Relaxed structures: Bi(0001) on CaF2(111) (fluorite structure)

The metal film is strained to fit the substrate, and the learned potential PET-MAD placed it. DFT then relaxed the substrate's upper half and the film's two nearest planes, with the rest of the film rigid.

The strained film alone (42 Bi atoms), relaxed in r2SCAN+rVV10:
42
Lattice="11.4894 0 0 5.7447 9.9501 0 0 0 32.3454" pbc="T T F"
Bi 5.967 0.257 16.671
Bi 10.094 1.738 16.668
Bi 2.669 3.146 16.684
Bi 6.75 4.571 16.665
Bi 10.896 5.982 16.676
Bi 14.992 7.384 16.679
Bi 7.604 8.825 16.657
Bi 7.604 2.19 18.323
Bi 8.418 6.455 18.347
Bi 16.633 9.302 18.348
Bi 3.502 0.762 18.353
Bi 11.706 3.619 18.388
Bi 4.317 5.029 18.39
Bi 12.533 7.866 18.383
Bi 1.044 1.245 21.122
Bi 5.147 2.667 21.122
Bi 9.25 4.088 21.122
Bi 13.354 5.51 21.122
Bi 5.968 6.931 21.122
Bi 10.071 8.352 21.122
Bi 14.175 9.774 21.122
Bi 5.968 0.298 22.735
Bi 10.071 1.719 22.735
Bi 2.685 3.14 22.735
Bi 6.788 4.562 22.735
Bi 10.892 5.983 22.735
Bi 14.995 7.405 22.735
Bi 7.609 8.826 22.735
Bi 3.506 0.771 25.134
Bi 7.609 2.193 25.134
Bi 11.712 3.614 25.134
Bi 4.326 5.036 25.134
Bi 8.43 6.457 25.134
Bi 12.533 7.879 25.134
Bi 16.637 9.3 25.134
Bi 1.044 1.245 26.747
Bi 5.147 2.667 26.747
Bi 9.25 4.088 26.747
Bi 13.354 5.51 26.747
Bi 5.968 6.931 26.747
Bi 10.071 8.352 26.747
Bi 14.175 9.774 26.747

The substrate's slab alone (27 Ca and 54 F atoms), relaxed in r2SCAN+rVV10:
81
Lattice="11.4894 0 0 5.7447 9.9501 0 0 0 32.3454" pbc="T T F"
F 3.834 2.212 5.5
F 7.664 2.212 5.5
F 11.494 2.212 5.5
F 5.749 5.528 5.5
F 9.579 5.528 5.5
F 13.409 5.528 5.5
F 7.664 8.845 5.5
F 11.494 8.845 5.5
F 15.324 8.845 5.5
Ca 1.916 1.104 6.313
Ca 5.746 1.104 6.313
Ca 9.576 1.104 6.313
Ca 3.831 4.42 6.313
Ca 7.661 4.42 6.313
Ca 11.491 4.42 6.313
Ca 5.746 7.737 6.313
Ca 9.576 7.737 6.313
Ca 13.406 7.737 6.313
F 0.002 0 7.116
F 3.832 0 7.116
F 7.662 0 7.116
F 1.917 3.316 7.116
F 5.747 3.316 7.116
F 9.577 3.316 7.116
F 3.832 6.633 7.116
F 7.662 6.633 7.116
F 11.492 6.633 7.116
F 1.915 1.105 8.659
F 5.745 1.105 8.659
F 9.575 1.105 8.659
F 3.83 4.422 8.659
F 7.66 4.422 8.659
F 11.49 4.422 8.659
F 5.745 7.739 8.659
F 9.575 7.739 8.659
F 13.405 7.739 8.659
Ca 0 0 9.454
Ca 3.83 0 9.454
Ca 7.66 0 9.454
Ca 1.915 3.317 9.454
Ca 5.745 3.317 9.454
Ca 9.575 3.317 9.454
Ca 3.83 6.633 9.454
Ca 7.66 6.633 9.454
Ca 11.489 6.633 9.454
F 3.83 2.211 10.252
F 7.659 2.211 10.252
F 11.489 2.211 10.252
F 5.745 5.528 10.252
F 9.574 5.528 10.252
F 13.404 5.528 10.252
F 7.659 8.845 10.252
F 11.489 8.845 10.252
F 15.319 8.845 10.252
F 1.913 3.314 11.797
F 5.743 3.314 11.797
F 9.573 3.314 11.797
F 3.828 6.631 11.797
F 7.658 6.631 11.797
F 11.488 6.631 11.797
F 5.743 9.947 11.797
F 9.573 9.947 11.797
F 13.403 9.947 11.797
Ca 3.825 2.21 12.597
Ca 7.655 2.21 12.597
Ca 11.485 2.21 12.597
Ca 5.74 5.526 12.597
Ca 9.57 5.526 12.597
Ca 13.4 5.526 12.597
Ca 7.655 8.843 12.597
Ca 11.485 8.843 12.597
Ca 15.315 8.843 12.597
F 1.911 1.103 13.413
F 5.741 1.103 13.413
F 9.571 1.103 13.413
F 3.826 4.42 13.413
F 7.656 4.42 13.413
F 11.486 4.42 13.413
F 5.741 7.736 13.413
F 9.571 7.736 13.413
F 13.401 7.736 13.413

The strained film alone (42 Bi atoms), relaxed in r2SCAN+rVV10:
42
Lattice="11.4894 0 0 5.7447 9.9501 0 0 0 32.3454" pbc="T T F"
Bi 5.962 0.289 15.254
Bi 10.065 1.71 15.254
Bi 2.679 3.132 15.254
Bi 6.782 4.553 15.254
Bi 10.886 5.974 15.254
Bi 14.989 7.396 15.254
Bi 7.603 8.817 15.254
Bi 3.5 0.762 16.94
Bi 7.603 2.184 16.94
Bi 11.707 3.605 16.94
Bi 4.321 5.027 16.94
Bi 8.424 6.448 16.94
Bi 12.527 7.87 16.94
Bi 16.631 9.291 16.94
Bi 1.039 1.237 19.586
Bi 5.143 2.658 19.586
Bi 9.246 4.08 19.586
Bi 13.349 5.501 19.586
Bi 5.963 6.922 19.586
Bi 10.067 8.344 19.586
Bi 14.17 9.765 19.586
Bi 5.963 0.289 21.199
Bi 10.067 1.711 21.199
Bi 2.681 3.132 21.199
Bi 6.784 4.553 21.199
Bi 10.887 5.975 21.199
Bi 14.991 7.396 21.199
Bi 7.605 8.818 21.199
Bi 3.501 0.763 23.598
Bi 7.605 2.184 23.598
Bi 11.708 3.606 23.598
Bi 4.322 5.027 23.598
Bi 8.425 6.449 23.598
Bi 12.529 7.87 23.598
Bi 16.632 9.291 23.598
Bi 1.039 1.237 25.21
Bi 5.143 2.658 25.21
Bi 9.246 4.08 25.21
Bi 13.349 5.501 25.21
Bi 5.963 6.922 25.21
Bi 10.067 8.344 25.21
Bi 14.17 9.765 25.21
